Relaxed crystal structures

CaScAs (I4/mmm), relaxed in r2SCAN:
{"group": "I4/mmm", "cell": {"a": 4.311, "c": 15.37}, "sites": [["Ca", "4e", 0, 0, 0.1751], ["Sc", "4c", 0, 0.5, 0], ["As", "4e", 0, 0, 0.3732]]}

CaScAs (I4/mmm), relaxed in PBEsol:
{"group": "I4/mmm", "cell": {"a": 4.248, "c": 15.295}, "sites": [["Ca", "4e", 0, 0, 0.1756], ["Sc", "4c", 0, 0.5, 0], ["As", "4e", 0, 0, 0.3742]]}

Sc3IrCu2 (P-3m1), relaxed in r2SCAN:
{"group": "P-3m1", "cell": {"a": 4.561, "c": 11.196}, "sites": [["Sc", "2c", 0, 0, 0.2476], ["Sc", "2d", "1/3", "2/3", 0.0833], ["Sc", "2d", "1/3", "2/3", 0.586], ["Ir", "2d", "1/3", "2/3", 0.8338], ["Cu", "1a", 0, 0, 0], ["Cu", "1b", 0, 0, 0.5], ["Cu", "2d", "1/3", "2/3", 0.3335]]}

Sc2VAl3 (R-3m), relaxed in r2SCAN:
{"group": "R-3m", "cell": {"a": 5.385, "c": 13.028}, "sites": [["Sc", "6c", 0, 0, 0.3724], ["V", "3a", 0, 0, 0], ["Al", "9d", 0.5, 0, 0.5]]}

Sc2VAl3 (R-3m), relaxed in PBEsol:
{"group": "R-3m", "cell": {"a": 5.338, "c": 12.805}, "sites": [["Sc", "6c", 0, 0, 0.3715], ["V", "3a", 0, 0, 0], ["Al", "9d", 0.5, 0, 0.5]]}

ThSc2 (Cmcm), relaxed in r2SCAN:
{"group": "Cmcm", "cell": {"a": 10.106, "b": 5.961, "c": 5.47}, "sites": [["Th", "4c", 0, 0.3307, 0.25], ["Sc", "8g", 0.3311, 0.3429, 0.25]]}
